Relaxed structures from a DFT study of an adatom of O on free-standing monolayer SnS (puckered)

They can include metastable forms and reference structures, such as a clean host or a free molecule. Learned potentials proposed many of the starting structures, and made any amorphous part.

A slab (OS50Sn50, charge +1, net moment 1 μB), relaxed in HSE06:
101
Lattice="19.8228 0 0 0 22.1929 0 0 0 19" pbc="T T F"
Sn 3.985 0.007 7.398
Sn 7.93 0.023 7.393
Sn 0.041 0.134 7.446
Sn 11.875 0.053 7.399
Sn 7.937 4.427 7.436
Sn 11.923 4.4 7.411
Sn 15.891 4.506 7.398
Sn 7.932 8.829 7.423
Sn 15.868 8.798 7.434
Sn 11.879 8.863 7.421
Sn 0.007 13.237 7.406
Sn 15.863 13.235 7.395
Sn 3.962 13.265 7.406
Sn 7.916 13.304 7.408
Sn 11.893 13.26 7.393
Sn 0.035 17.678 7.377
Sn 7.93 17.745 7.382
Sn 15.834 17.685 7.376
Sn 3.969 17.778 7.42
Sn 11.893 17.79 7.411
Sn 15.825 0.165 7.459
S 17.888 2.842 7.503
Sn 3.972 4.519 7.482
Sn 3.943 8.804 7.454
Sn 19.817 8.794 7.465
S 17.854 20.537 7.736
S 5.917 2.725 7.828
S 9.925 2.681 7.816
S 13.937 2.67 7.815
Sn 19.726 4.405 7.822
S 5.939 7.088 7.844
S 9.91 7.099 7.815
S 13.854 7.145 7.834
S 1.987 11.52 7.817
S 5.94 11.546 7.801
S 13.883 11.509 7.787
S 17.846 11.522 7.816
S 9.896 11.567 7.801
S 1.978 16.006 7.826
S 5.933 16.021 7.78
S 9.934 16.024 7.766
S 13.883 16.017 7.815
S 17.843 15.995 7.796
S 1.971 20.493 7.775
S 5.939 20.471 7.781
S 9.906 20.482 7.776
S 13.914 20.539 7.753
S 1.902 2.794 7.863
S 1.943 7.04 7.894
S 17.884 7.016 7.897
S 3.927 0.501 9.928
S 7.922 0.488 9.922
S 11.93 0.479 9.937
S 11.909 4.879 9.932
S 7.928 9.33 9.942
S 15.866 9.308 9.948
S 11.869 9.352 9.946
S 0.005 13.738 9.933
S 15.85 13.741 9.921
S 3.97 13.778 9.931
S 7.928 13.821 9.927
S 11.897 13.767 9.917
S 7.932 18.228 9.906
S 3.953 18.28 9.93
S 11.92 18.313 9.913
S 0.099 0.465 9.973
S 15.794 0.468 9.98
S 3.962 4.918 10.016
S 7.94 4.884 9.968
S 15.842 4.899 9.966
S 0.001 9.319 9.978
S 3.966 9.318 9.965
S 0.022 18.229 9.957
S 15.844 18.244 9.952
Sn 17.848 19.597 9.957
S 19.8 4.922 10.246
Sn 5.954 2.22 10.343
Sn 9.92 2.2 10.341
Sn 9.933 6.619 10.34
Sn 17.836 11.049 10.348
Sn 1.984 11.059 10.347
Sn 5.953 11.063 10.327
Sn 9.899 11.082 10.333
Sn 13.869 11.051 10.32
Sn 17.839 15.434 10.322
Sn 2.001 15.459 10.344
Sn 9.915 15.548 10.29
Sn 13.86 15.461 10.332
Sn 5.947 15.556 10.306
Sn 5.963 19.968 10.31
Sn 9.905 19.99 10.302
Sn 2.043 20.15 10.315
Sn 13.826 20.194 10.299
Sn 1.969 2.261 10.414
Sn 13.923 2.298 10.357
Sn 5.974 6.634 10.381
Sn 13.882 6.619 10.362
Sn 1.999 6.678 10.446
Sn 17.75 6.643 10.455
O 17.858 20.688 11.533
Sn 17.856 0.511 11.624

A slab (OS50Sn50), relaxed in HSE06:
101
Lattice="19.8228 0 0 0 22.1929 0 0 0 19" pbc="T T F"
Sn 15.937 4.343 7.371
Sn 19.743 4.343 7.367
Sn 3.935 4.39 7.437
Sn 11.92 4.391 7.439
Sn 15.865 8.817 7.437
Sn 19.814 8.819 7.436
Sn 3.976 0.011 7.486
Sn 11.878 0.013 7.487
Sn 0.004 0.209 7.494
Sn 15.847 0.206 7.493
Sn 7.927 4.42 7.464
Sn 7.928 8.842 7.461
Sn 3.962 8.868 7.459
Sn 11.894 8.866 7.461
Sn 0.002 13.28 7.479
Sn 3.967 13.318 7.496
Sn 11.888 13.317 7.496
Sn 15.852 13.28 7.479
Sn 7.928 13.371 7.515
Sn 0.031 17.735 7.489
Sn 15.823 17.735 7.49
Sn 3.966 17.83 7.54
Sn 7.927 17.774 7.514
Sn 11.888 17.829 7.54
Sn 7.927 22.176 7.483
S 17.841 2.64 7.564
S 1.965 2.617 7.84
S 13.891 2.619 7.841
S 2 7.143 7.823
S 5.943 7.11 7.829
S 9.912 7.11 7.83
S 13.855 7.141 7.826
S 17.84 7.078 7.82
S 17.838 20.556 7.812
S 5.94 2.687 7.852
S 9.915 2.686 7.853
S 1.987 11.566 7.856
S 5.957 11.616 7.876
S 9.898 11.615 7.877
S 13.868 11.565 7.857
S 17.838 11.566 7.855
S 17.839 16.042 7.889
S 1.97 16.054 7.925
S 5.922 16.051 7.892
S 9.933 16.051 7.893
S 13.885 16.054 7.926
S 5.957 20.442 7.897
S 9.898 20.443 7.897
S 1.969 20.514 7.857
S 13.884 20.514 7.856
S 0.002 4.842 9.922
S 15.856 4.841 9.925
S 3.94 4.887 9.947
S 11.914 4.886 9.949
S 0.088 0.463 10.022
S 3.949 0.49 10.014
S 7.927 0.5 9.997
S 11.906 0.49 10.014
S 15.766 0.462 10.021
S 7.927 4.906 9.984
S 3.981 9.349 9.983
S 7.928 9.332 9.981
S 11.875 9.348 9.985
S 15.858 9.315 9.96
S 19.82 9.317 9.959
S -0.001 13.761 10.006
S 3.956 13.798 10.023
S 11.9 13.797 10.023
S 15.855 13.761 10.006
S 7.928 13.855 10.037
S 7.928 18.218 10.041
S 3.944 18.308 10.048
S 11.911 18.308 10.048
Sn 17.838 19.655 10.047
S 0.009 18.281 10.061
S 15.846 18.28 10.063
Sn 17.84 6.523 10.345
Sn 1.917 6.594 10.337
Sn 5.922 6.628 10.347
Sn 9.933 6.628 10.348
Sn 13.939 6.592 10.339
Sn 5.942 2.225 10.378
Sn 9.913 2.225 10.379
Sn 1.942 2.311 10.385
Sn 13.914 2.31 10.386
Sn 1.973 11.043 10.372
Sn 13.883 11.042 10.373
Sn 17.839 11.025 10.372
Sn 5.951 11.072 10.386
Sn 9.904 11.072 10.387
Sn 1.989 15.48 10.431
Sn 13.865 15.479 10.432
Sn 17.839 15.457 10.402
Sn 5.939 15.578 10.409
Sn 9.917 15.577 10.409
Sn 5.958 19.983 10.422
Sn 9.898 19.983 10.422
Sn 2.036 20.215 10.392
Sn 13.819 20.214 10.392
Sn 17.838 0.588 11.633
O 17.839 20.757 11.619

A slab (OS50Sn50, charge -1, net moment 1 μB), relaxed in HSE06:
101
Lattice="19.8228 0 0 0 22.1929 0 0 0 19" pbc="T T F"
Sn 7.934 8.825 7.001
Sn 11.889 8.825 7
Sn 0.001 8.846 7.133
Sn 3.968 8.824 7.079
Sn 15.856 8.824 7.078
Sn 7.932 13.291 7.07
Sn 11.891 13.291 7.069
Sn 3.94 13.361 7.224
Sn 15.883 13.361 7.224
Sn 7.906 4.231 7.253
Sn 11.918 4.23 7.253
Sn 3.974 4.33 7.259
Sn 15.85 4.33 7.258
Sn 0.001 4.362 7.289
S 9.912 11.505 7.328
S 5.949 7.102 7.45
S 9.912 7.094 7.401
S 13.874 7.101 7.449
S 5.891 11.597 7.416
S 13.932 11.597 7.415
Sn 0.001 13.405 7.368
S 1.976 7.108 7.514
S 17.847 7.108 7.513
Sn 7.929 17.768 7.453
Sn 11.893 17.768 7.453
S 1.961 11.615 7.568
S 17.862 11.615 7.567
Sn 7.856 22.11 7.625
Sn 11.967 22.11 7.625
S 5.972 15.997 7.694
S 9.911 16.027 7.67
S 13.85 15.997 7.693
Sn 3.973 17.802 7.709
Sn 15.849 17.802 7.708
S 9.911 2.529 7.752
S 5.91 2.555 7.786
S 13.914 2.555 7.785
S 2.004 2.695 7.799
S 17.82 2.694 7.798
Sn 0.001 21.906 7.908
Sn 3.752 21.942 7.879
Sn 16.071 21.942 7.877
S 1.871 16.158 8.012
S 17.951 16.158 8.01
S 9.912 20.434 7.974
S 5.851 20.375 8.152
S 13.972 20.375 8.151
Sn 0 17.923 8.372
S 17.996 20.229 8.749
S 1.826 20.229 8.75
S 7.927 9.359 9.493
S 11.897 9.359 9.492
S 0 9.34 9.649
S 3.985 9.333 9.584
S 15.838 9.333 9.583
S 7.968 13.588 9.582
S 11.855 13.589 9.581
S 4.011 5.021 9.724
S 7.947 4.956 9.694
S 11.877 4.956 9.693
S 15.812 5.02 9.723
S 0 5.026 9.765
S 3.994 13.718 9.752
S 15.828 13.718 9.751
Sn 9.912 6.723 9.944
Sn 5.982 11.098 9.942
Sn 9.912 11.148 9.876
Sn 13.841 11.098 9.941
S 0 13.677 9.925
Sn 5.992 6.754 9.995
Sn 13.831 6.754 9.994
S 7.982 18.089 10.013
S 11.841 18.089 10.013
S 7.918 0.511 10.103
S 11.905 0.51 10.103
Sn 2.014 6.752 10.055
Sn 17.809 6.752 10.054
Sn 2.008 11.05 10.062
Sn 17.816 11.051 10.061
Sn 9.911 15.265 10.131
S 0.001 0.881 10.161
Sn 5.942 15.498 10.216
Sn 13.88 15.497 10.215
S 4.192 17.784 10.218
S 15.63 17.784 10.216
S 3.912 0.606 10.255
S 15.911 0.605 10.253
Sn 9.912 2.249 10.317
Sn 5.94 2.286 10.351
Sn 13.884 2.285 10.35
Sn 2 2.501 10.373
Sn 17.824 2.5 10.372
Sn 2.017 15.361 10.469
Sn 17.805 15.361 10.468
Sn 9.911 19.843 10.454
Sn 5.941 19.658 10.619
Sn 13.881 19.658 10.618
S -0.002 17.747 10.823
Sn 1.737 19.836 11.458
Sn 18.081 19.838 11.457
O 19.82 20.616 12

A slab (OS50Sn50, charge -1, net moment 1 μB), relaxed in HSE06:
101
Lattice="19.8228 0 0 0 22.1929 0 0 0 19" pbc="T T F"
Sn 15.939 4.29 7.244
Sn 19.742 4.289 7.243
Sn 15.913 0.11 7.278
Sn 19.764 0.11 7.28
S 17.841 2.563 7.376
Sn 3.924 4.396 7.36
Sn 7.928 4.426 7.373
Sn 11.933 4.396 7.359
Sn 15.87 8.845 7.361
Sn 19.811 8.845 7.362
Sn 3.949 8.876 7.392
Sn 7.929 8.864 7.398
Sn 11.909 8.876 7.392
Sn 0.001 13.329 7.41
Sn 3.968 13.328 7.412
Sn 7.93 13.346 7.42
Sn 11.892 13.328 7.412
Sn 15.858 13.329 7.409
Sn 7.93 17.742 7.401
Sn 0.025 17.769 7.432
Sn 3.969 17.797 7.417
Sn 11.891 17.798 7.417
Sn 15.836 17.77 7.43
S 17.838 20.539 7.355
Sn 3.937 22.149 7.367
Sn 11.919 22.15 7.366
Sn 7.929 22.167 7.378
S 1.974 2.629 7.719
S 13.883 2.63 7.718
S 5.941 2.696 7.738
S 9.916 2.696 7.737
S 1.984 7.146 7.735
S 13.875 7.146 7.735
S 17.841 7.113 7.721
S 1.98 20.425 7.734
S 13.877 20.425 7.733
S 5.938 7.132 7.752
S 9.92 7.132 7.752
S 1.982 11.591 7.775
S 5.951 11.595 7.781
S 9.909 11.595 7.781
S 13.877 11.591 7.775
S 17.841 11.602 7.774
S 1.987 16.036 7.794
S 5.946 16.012 7.782
S 9.914 16.013 7.781
S 13.874 16.038 7.794
S 17.841 16.039 7.802
S 5.956 20.433 7.774
S 9.901 20.433 7.774
S 0.024 0.354 9.848
S 15.829 0.353 9.846
S 15.883 4.813 9.795
S 19.798 4.812 9.795
S 3.942 0.477 9.88
S 7.928 0.491 9.885
S 11.914 0.478 9.879
S 3.935 4.885 9.872
S 7.929 4.913 9.89
S 11.922 4.885 9.872
S 7.929 9.347 9.914
S 15.864 9.346 9.881
S 19.817 9.346 9.881
S 3.964 9.355 9.91
S 11.895 9.354 9.91
S 0.008 13.805 9.929
S 3.963 13.807 9.928
S 7.93 13.812 9.937
S 11.898 13.808 9.928
S 15.851 13.805 9.929
S 3.974 18.248 9.926
S 7.93 18.22 9.92
S 11.885 18.248 9.926
S 0.033 18.232 9.982
S 15.829 18.236 9.98
Sn 17.843 19.858 10
Sn 1.877 2.195 10.241
Sn 13.979 2.195 10.24
Sn 17.841 6.503 10.229
Sn 1.892 6.56 10.235
Sn 13.965 6.56 10.235
Sn 5.922 2.206 10.254
Sn 9.934 2.206 10.253
Sn 5.916 6.625 10.261
Sn 9.942 6.626 10.261
Sn 1.968 11.072 10.285
Sn 5.942 11.086 10.291
Sn 9.917 11.086 10.291
Sn 13.891 11.071 10.285
Sn 17.841 11.062 10.282
Sn 1.988 15.549 10.311
Sn 13.872 15.549 10.311
Sn 17.841 15.521 10.312
Sn 5.945 15.556 10.299
Sn 9.915 15.557 10.299
Sn 5.947 19.963 10.293
Sn 9.913 19.963 10.294
Sn 1.982 20.091 10.272
Sn 13.878 20.093 10.271
Sn 17.837 0.61 11.572
O 17.836 20.804 11.757

A slab (OS50Sn50, charge -2), relaxed in HSE06:
101
Lattice="19.8228 0 0 0 22.1929 0 0 0 19" pbc="T T F"
Sn 7.92 13.241 6.945
Sn 3.904 8.838 6.996
Sn 7.931 8.837 6.951
Sn 11.958 8.848 6.998
Sn 3.946 13.317 7.035
Sn 11.898 13.307 7.02
Sn 15.978 4.175 7.147
Sn 19.706 4.183 7.138
Sn 3.861 4.316 7.105
Sn 12.018 4.301 7.12
Sn 7.94 4.402 7.07
Sn 15.9 8.827 7.073
Sn 19.782 8.824 7.073
Sn 7.922 17.738 7.127
Sn 15.883 13.427 7.18
Sn 19.801 13.43 7.186
Sn 11.865 17.738 7.173
Sn 3.974 17.761 7.19
Sn 7.934 22.185 7.196
S 5.901 7.116 7.335
S 9.962 7.126 7.337
S 5.932 11.522 7.306
S 9.898 11.508 7.297
Sn 3.917 22.182 7.29
Sn 11.954 22.173 7.303
S 1.942 7.126 7.434
S 13.917 7.132 7.438
S 1.926 11.64 7.43
S 13.933 11.643 7.422
S 5.965 15.989 7.446
S 9.877 15.979 7.441
Sn 15.826 17.846 7.416
S 17.846 2.508 7.542
S 5.941 2.695 7.512
S 9.936 2.687 7.52
S 17.84 7.089 7.484
S 17.843 11.671 7.513
S 13.814 15.988 7.517
Sn 0.01 17.895 7.46
S 1.942 2.538 7.612
S 13.932 2.523 7.641
S 2.013 16.033 7.552
S 5.963 20.464 7.602
S 9.902 20.461 7.601
Sn 19.629 21.979 7.647
S 17.845 16.137 7.731
Sn 16.041 21.985 7.676
S 2.024 20.402 7.774
S 13.843 20.387 7.778
S 17.834 20.23 8.541
S 7.923 9.311 9.446
S 7.937 5.003 9.545
S 3.948 9.37 9.496
S 11.909 9.385 9.497
S 4.026 13.693 9.539
S 7.919 13.663 9.464
S 11.808 13.662 9.522
S 0.001 4.875 9.645
S 3.948 4.943 9.573
S 11.918 4.946 9.583
S 15.864 9.381 9.577
S 19.818 9.376 9.578
S 7.935 0.533 9.696
S 15.861 4.877 9.651
S 0.016 13.846 9.719
S 15.841 13.848 9.713
S 4.113 18.132 9.717
S 11.736 18.113 9.703
S 7.927 18.159 9.656
S 4.026 0.533 9.785
S 11.847 0.515 9.801
Sn 5.949 11.086 9.835
Sn 9.908 11.103 9.829
Sn 5.922 6.716 9.863
Sn 9.946 6.718 9.866
Sn 1.984 11.102 9.933
Sn 13.874 11.114 9.928
Sn 5.967 15.409 9.943
Sn 9.886 15.387 9.939
S 15.491 17.948 9.92
Sn 5.967 2.275 10.048
Sn 1.922 6.626 9.957
Sn 13.943 6.631 9.96
Sn 17.843 6.555 10.01
Sn 17.841 11.085 9.999
S 0.344 18.027 9.974
S 0.224 0.377 10.063
S 15.663 0.358 10.108
Sn 9.909 2.265 10.056
Sn 2.028 15.573 10.074
Sn 13.831 15.583 10.054
Sn 6.005 19.909 10.093
Sn 9.854 19.902 10.09
Sn 13.885 2.244 10.195
Sn 1.994 2.269 10.165
Sn 17.836 15.528 10.193
Sn 13.715 19.824 10.268
Sn 2.148 19.881 10.276
Sn 17.845 19.39 11.152
Sn 17.878 0.884 11.527
O 17.92 21.167 12.055

A slab (OS50Sn50, charge -2), relaxed in HSE06:
101
Lattice="19.8228 0 0 0 22.1929 0 0 0 19" pbc="T T F"
Sn 3.964 8.863 7.13
Sn 7.928 8.853 7.052
Sn 11.893 8.853 7.051
Sn 15.857 8.864 7.129
Sn 7.937 13.263 7.073
Sn 11.885 13.265 7.074
Sn -0.001 8.885 7.181
Sn 3.951 13.399 7.243
Sn 15.87 13.399 7.241
Sn 7.914 4.306 7.34
Sn 11.91 4.306 7.341
Sn 0 13.447 7.328
Sn -0.001 4.395 7.387
Sn 3.968 4.375 7.356
Sn 15.853 4.375 7.355
S 9.911 11.47 7.362
S 5.912 11.59 7.448
S 13.909 11.592 7.448
S 5.934 7.134 7.518
S 9.911 7.131 7.472
S 13.887 7.135 7.518
Sn 7.932 17.792 7.467
Sn 11.891 17.793 7.469
S 1.972 7.151 7.579
S 17.849 7.152 7.579
S 1.97 11.654 7.568
S 17.851 11.654 7.567
Sn 3.979 17.736 7.624
Sn 15.844 17.739 7.632
S 6.022 15.978 7.675
S 13.803 15.98 7.676
S 9.912 16.058 7.678
Sn 7.84 22.149 7.688
Sn 11.983 22.149 7.69
S 9.912 2.602 7.836
S 5.929 2.637 7.879
S 13.894 2.637 7.881
S 1.998 2.737 7.905
S 17.822 2.738 7.904
S 1.969 16.025 7.907
S 17.851 16.026 7.91
Sn -0.001 17.886 7.879
Sn 3.759 22.024 7.922
Sn 16.065 22.024 7.926
S 9.912 20.48 8.009
Sn -0.002 21.973 7.977
S 5.859 20.412 8.172
S 13.965 20.413 8.179
S 1.896 20.359 8.739
S 17.927 20.358 8.746
S 7.923 9.379 9.537
S 11.897 9.379 9.537
S 3.976 9.395 9.623
S 15.845 9.397 9.622
S 7.989 13.588 9.576
S 11.835 13.592 9.576
S -0.001 9.411 9.68
S 7.948 5.038 9.775
S 11.874 5.039 9.775
S 4 5.078 9.812
S 15.821 5.08 9.811
S 4.025 13.717 9.767
S 15.796 13.715 9.766
S -0.001 5.087 9.852
Sn 9.909 11.163 9.915
S -0.001 13.71 9.871
Sn 9.911 6.806 10.023
Sn 5.981 11.144 9.977
Sn 13.839 11.144 9.978
S 7.984 18.109 10.025
S 11.836 18.106 10.027
Sn 2.01 6.812 10.122
Sn 5.987 6.816 10.065
Sn 13.835 6.817 10.065
Sn 17.812 6.813 10.121
Sn 2.003 11.137 10.068
Sn 17.819 11.137 10.067
Sn 9.91 15.277 10.128
S 4.203 17.747 10.131
S 15.62 17.75 10.141
S 7.921 0.543 10.166
S 11.902 0.543 10.168
Sn 5.945 15.498 10.204
Sn 13.876 15.496 10.204
S 3.947 0.674 10.317
S 15.876 0.676 10.32
S 19.821 0.904 10.27
Sn 5.954 2.338 10.438
Sn 9.912 2.275 10.388
Sn 13.869 2.338 10.44
Sn 1.992 15.44 10.388
Sn 17.827 15.436 10.391
S 0.001 17.754 10.421
Sn 1.998 2.518 10.478
Sn 17.823 2.521 10.478
Sn 9.91 19.861 10.475
Sn 5.912 19.645 10.606
Sn 13.906 19.642 10.612
Sn 1.734 19.722 11.341
Sn 18.097 19.723 11.348
O 0.006 20.488 11.949

A slab (OS50Sn50, charge +2), relaxed in rev-vdW-DF2:
101
Lattice="20.2639 0 0 0 21.2164 0 0 0 19" pbc="T T F"
Sn 16.196 16.986 7.348
Sn 4.08 0.015 7.359
Sn 8.123 0.105 7.351
Sn 12.144 0.096 7.359
Sn 0.014 0.212 7.397
Sn 16.151 0.212 7.427
Sn 8.083 4.295 7.407
Sn 12.13 4.308 7.353
Sn 16.196 4.378 7.379
Sn 8.085 8.536 7.405
Sn 12.058 8.56 7.356
Sn 16.014 8.704 7.373
Sn 0.02 12.744 7.4
Sn 4.039 12.751 7.41
Sn 8.036 12.82 7.388
Sn 12.051 12.829 7.362
Sn 16.279 12.77 7.353
Sn 0.048 16.977 7.363
Sn 8.092 17.006 7.352
Sn 4.029 17.075 7.406
Sn 12.186 17.086 7.366
S 18.251 2.561 7.531
Sn 4.077 4.501 7.479
Sn 0.119 8.479 7.5
Sn 4.055 8.543 7.51
S 14.307 10.843 7.681
S 10.209 15.177 7.688
S 6.082 19.475 7.714
S 10.118 19.507 7.733
S 14.238 19.542 7.748
S 18.245 19.594 7.719
S 10.136 2.497 7.777
S 14.2 2.525 7.778
S 6.024 2.555 7.804
S 10.092 6.737 7.795
S 14.114 6.835 7.758
S 2.026 10.922 7.844
S 6.05 10.987 7.838
S 10.089 11.042 7.776
S 18.263 10.993 7.8
S 2.014 15.246 7.834
S 6.052 15.244 7.76
S 18.25 15.214 7.781
S 14.209 15.262 7.772
S 2.009 19.5 7.781
S 1.769 2.834 7.871
S 18.71 6.255 7.863
S 6.08 6.723 7.878
S 2.057 6.714 7.99
Sn 19.918 4.095 8.35
S 4.018 0.403 9.919
S 8.102 0.401 9.928
S 12.192 0.38 9.944
S 12.159 4.633 9.922
S 16.305 8.758 9.93
S 12.111 8.922 9.933
S 12.237 13.03 9.933
S 16.189 13.083 9.933
S 8.141 17.311 9.923
S 12.178 17.413 9.923
S 0.097 0.437 9.975
S 16.133 0.414 9.985
S 8.125 4.594 9.998
S 16.175 4.669 9.974
S 8.106 8.882 9.975
S 0.022 13.073 9.983
S 4.044 13.111 9.986
S 8.112 13.181 9.958
S 4.058 17.402 9.973
S 16.224 17.365 9.98
S 20.259 17.358 9.994
Sn 18.245 18.763 10.015
S 4.072 4.658 10.074
S -0.002 8.845 10.064
S 4.086 8.876 10.084
Sn 14.168 6.446 10.346
Sn 14.157 10.647 10.286
Sn 14.172 14.85 10.341
Sn 6.071 14.973 10.347
Sn 10.132 14.959 10.278
Sn 6.095 19.144 10.305
Sn 10.162 19.18 10.313
Sn 6.108 2.194 10.363
Sn 10.136 2.176 10.355
Sn 14.213 2.294 10.372
Sn 10.146 6.411 10.373
Sn 18.248 10.638 10.378
Sn 2.029 10.667 10.436
Sn 6.106 10.684 10.42
Sn 10.102 10.695 10.367
Sn 18.238 14.806 10.362
Sn 2.062 14.853 10.404
Sn 2.066 19.335 10.372
Sn 14.152 19.362 10.352
Sn 2.048 2.247 10.481
Sn 6.143 6.415 10.464
Sn 18.133 6.448 10.486
Sn 2.12 6.496 10.583
S 0.015 4.565 10.704
Sn 18.245 0.648 11.62
O 18.254 19.811 11.652

A slab (OS50Sn50, charge +1, net moment 1 μB), relaxed in r2SCAN+rVV10:
101
Lattice="19.7938 0 0 0 21.7673 0 0 0 19" pbc="T T F"
Sn 3.978 0.043 7.42
Sn 7.915 0.036 7.431
Sn 11.853 0.037 7.418
Sn 0.044 0.181 7.406
Sn 15.789 0.178 7.402
Sn 0.03 17.368 7.426
Sn 7.916 17.421 7.444
Sn 15.801 17.365 7.423
Sn 3.946 4.389 7.494
Sn 7.918 4.368 7.489
Sn 11.886 4.394 7.492
Sn 3.957 8.696 7.503
Sn 7.915 8.692 7.499
Sn 11.878 8.69 7.502
Sn 15.839 8.651 7.501
Sn 19.789 8.652 7.503
Sn -0.002 13.012 7.479
Sn 3.958 13.043 7.482
Sn 11.874 13.041 7.48
Sn 15.833 13.01 7.478
Sn 7.917 13.086 7.496
Sn 3.96 17.463 7.471
Sn 11.873 17.461 7.471
Sn 15.918 4.35 7.627
Sn 19.709 4.36 7.601
S 17.813 20.157 7.734
S 1.958 20.105 7.821
S 13.873 20.103 7.82
S 5.923 2.642 7.91
S 9.911 2.643 7.909
S 1.938 2.651 7.913
S 13.895 2.652 7.915
S 17.813 2.68 7.895
S 5.935 6.956 7.938
S 9.896 6.956 7.937
S 1.979 11.297 7.921
S 5.942 11.336 7.921
S 9.888 11.333 7.92
S 13.852 11.296 7.921
S 17.813 11.298 7.936
S 1.97 15.695 7.924
S 5.919 15.701 7.888
S 9.913 15.7 7.888
S 13.86 15.692 7.922
S 17.813 15.681 7.898
S 5.938 20.063 7.857
S 9.892 20.061 7.856
S 13.858 6.949 7.96
S 17.811 6.897 7.999
S 1.981 6.956 7.958
S 0.068 0.444 9.946
S 15.763 0.446 9.941
S 3.924 0.462 9.966
S 7.916 0.46 9.97
S 11.906 0.461 9.963
S 3.945 4.78 10.032
S 7.918 4.778 10.032
S 11.889 4.782 10.031
S 7.915 9.142 10.03
S 11.861 9.148 10.031
S 15.835 9.122 10.029
S 19.792 9.121 10.032
S 3.972 9.15 10.033
S 0.005 13.477 10.013
S 3.956 13.513 10.017
S 11.874 13.511 10.015
S 15.827 13.476 10.012
S 7.916 13.553 10.024
S 0.011 17.914 10.001
S 3.927 17.943 9.985
S 7.915 17.879 9.975
S 11.904 17.942 9.984
S 15.818 17.91 9.999
Sn 17.81 19.301 10
S 0.004 4.78 10.132
S 15.832 4.781 10.147
Sn 5.935 2.18 10.437
Sn 9.897 2.182 10.436
Sn 17.812 15.171 10.434
Sn 5.935 15.289 10.425
Sn 9.899 15.289 10.426
Sn 5.937 19.627 10.396
Sn 9.893 19.625 10.396
Sn 2.013 19.837 10.378
Sn 13.818 19.834 10.377
Sn 1.94 2.247 10.459
Sn 13.887 2.244 10.464
Sn 1.964 6.52 10.5
Sn 5.933 6.511 10.472
Sn 9.901 6.513 10.473
Sn 13.868 6.521 10.504
Sn 17.813 10.846 10.471
Sn 1.979 10.859 10.458
Sn 5.943 10.884 10.457
Sn 9.889 10.882 10.455
Sn 13.854 10.858 10.457
Sn 1.994 15.204 10.453
Sn 13.837 15.203 10.452
Sn 17.817 6.481 10.554
Sn 17.81 0.638 11.58
O 17.809 20.372 11.598

A slab (OS50Sn50, charge +1, net moment 1 μB), relaxed in rev-vdW-DF2:
101
Lattice="20.2639 0 0 0 21.2164 0 0 0 19" pbc="T T F"
Sn 4.052 0.071 7.383
Sn 8.105 0.079 7.385
Sn 12.158 0.073 7.382
Sn 0.019 0.225 7.356
Sn 16.19 0.221 7.353
Sn 4.041 4.322 7.399
Sn 8.105 4.302 7.411
Sn 12.17 4.322 7.4
Sn 0 8.503 7.408
Sn 4.048 8.537 7.411
Sn 8.107 8.533 7.403
Sn 12.163 8.538 7.41
Sn 16.209 8.503 7.41
Sn 0.002 12.754 7.431
Sn 4.063 12.779 7.422
Sn 8.105 12.829 7.448
Sn 12.148 12.779 7.421
Sn 16.211 12.754 7.431
Sn 0.038 16.989 7.397
Sn 8.106 17.038 7.4
Sn 16.174 16.988 7.397
Sn 4.056 17.084 7.434
Sn 12.156 17.083 7.433
Sn 16.313 4.255 7.502
Sn 20.164 4.256 7.494
S 18.237 19.578 7.706
S 1.998 2.514 7.798
S 6.064 2.509 7.778
S 10.146 2.509 7.777
S 14.214 2.517 7.799
S 18.238 2.516 7.849
S 2.028 6.739 7.796
S 6.083 6.731 7.782
S 10.129 6.731 7.783
S 14.182 6.739 7.799
S 18.237 6.695 7.844
S 2.031 10.973 7.8
S 6.082 11.008 7.798
S 10.128 11.008 7.798
S 14.18 10.973 7.799
S 18.238 10.977 7.822
S 6.065 15.247 7.789
S 10.145 15.246 7.788
S 14.201 15.249 7.834
S 18.238 15.231 7.81
S 2.01 15.25 7.835
S 1.995 19.514 7.756
S 6.077 19.487 7.764
S 10.134 19.488 7.764
S 14.215 19.514 7.757
S 0.086 0.386 9.923
S 16.125 0.387 9.92
S 4.022 0.392 9.963
S 8.105 0.4 9.957
S 12.187 0.393 9.962
S 4.04 4.618 9.967
S 8.106 4.607 9.986
S 12.171 4.618 9.968
S 0.003 8.841 9.981
S 16.208 8.84 9.982
S 4.076 8.863 9.983
S 8.106 8.857 9.975
S 12.135 8.865 9.983
S 0.016 13.076 10.008
S 4.052 13.116 10.001
S 8.105 13.147 10.014
S 12.159 13.115 10
S 16.196 13.075 10.007
S 4.039 17.405 9.996
S 8.106 17.367 9.975
S 12.173 17.405 9.995
S 16.225 17.382 10.024
S 20.25 17.383 10.024
Sn 18.237 18.8 10.023
S 0.011 4.616 10.055
S 16.2 4.615 10.062
Sn 10.129 2.197 10.349
Sn 6.075 19.177 10.339
Sn 10.139 19.177 10.339
Sn 2.061 19.36 10.342
Sn 14.152 19.359 10.342
Sn 6.08 2.197 10.35
Sn 1.99 2.265 10.388
Sn 14.219 2.263 10.389
Sn 1.992 6.41 10.375
Sn 6.07 6.416 10.359
Sn 10.142 6.416 10.36
Sn 14.218 6.411 10.377
Sn 18.238 6.354 10.433
Sn 2.032 10.628 10.371
Sn 14.179 10.629 10.371
Sn 18.237 10.616 10.391
Sn 6.088 10.654 10.371
Sn 10.123 10.656 10.371
Sn 18.238 14.813 10.383
Sn 2.067 14.856 10.399
Sn 14.145 14.855 10.399
Sn 6.086 14.959 10.366
Sn 10.125 14.958 10.365
Sn 18.236 0.716 11.517
O 18.236 19.873 11.647
